Relaxed structures: Fddd TiGe2(001) on Fm-3m Cu(111)

1 cell of TiGe2(001) on 4 of Cu(111), with [1-10] along [10-1]; the film is strained by +1.8% and +0.6% in the plane and −0.4% along its normal. The learned potential PET-MAD placed the film on the substrate, for up to three pairs of terminations. DFT then relaxed up to 6 Å on each side of the interface, with the rest of the substrate held and the rest of the film rigid, and the same atoms of each slab alone.

The interface (24 Cu, 12 Ge and 6 Ti atoms), relaxed in r2SCAN+rVV10:
42
Lattice="5.0479 0 0 -2.5239 4.3716 0 0 0 38.4" pbc="T T F"
Cu 1.262 0.724 7.609
Cu 3.787 0.724 7.609
Cu 0.001 2.909 7.609
Cu 2.525 2.909 7.609
Cu 0 1.452 9.636
Cu 2.524 1.452 9.636
Cu -1.262 3.638 9.636
Cu 1.262 3.638 9.636
Cu 0.005 0.002 11.669
Cu 2.529 0.002 11.669
Cu -1.257 2.188 11.669
Cu 1.267 2.188 11.669
Cu 1.275 0.72 13.735
Cu 3.801 0.724 13.683
Cu 0.008 2.91 13.733
Cu 2.539 2.91 13.715
Cu 2.573 1.441 15.74
Cu 1.287 3.666 15.732
Cu -0.014 1.431 15.765
Cu -1.254 3.627 15.837
Cu 1.288 2.193 17.607
Cu 2.556 0.007 17.849
Cu 0.024 0.003 17.957
Cu -1.237 2.186 17.981
Ge 3.805 0.708 19.963
Ge -1.229 3.663 19.964
Ti 1.291 2.183 20.063
Ti 2.55 0.002 22.185
Ge 0.017 1.457 22.188
Ge 2.561 2.919 22.188
Ti 0.027 0.002 24.373
Ge 2.54 1.448 24.372
Ge 0.039 2.928 24.373
Ti -1.235 2.188 26.531
Ge 1.25 0.755 26.557
Ge 1.333 3.619 26.559
Ge 3.766 0.775 28.677
Ti 1.287 2.187 28.745
Ge -1.191 3.596 28.677
Ti 2.547 0.006 30.748
Ge -0.125 1.388 30.909
Ge 2.698 2.99 30.907

The strained slab of Fddd TiGe2(001) alone (12 Ge and 6 Ti atoms), relaxed in r2SCAN+rVV10:
18
Lattice="5.0479 0 0 -2.5239 4.3716 0 0 0 24" pbc="T T F"
Ge 3.993 0.809 6.476
Ge -1.418 3.559 6.475
Ti 1.287 2.185 6.671
Ti 0.026 4.369 8.629
Ge 0.013 1.426 8.742
Ge 2.563 2.942 8.742
Ge 2.535 1.43 10.888
Ge 0.043 2.936 10.889
Ti -2.497 4.369 10.921
Ge 1.25 0.75 13.087
Ti -1.235 2.183 13.061
Ge 1.333 3.614 13.089
Ge 3.766 0.77 15.207
Ge -1.191 3.591 15.207
Ti 1.287 2.182 15.275
Ti 2.547 0.001 17.278
Ge -0.125 1.383 17.439
Ge 2.699 2.984 17.437
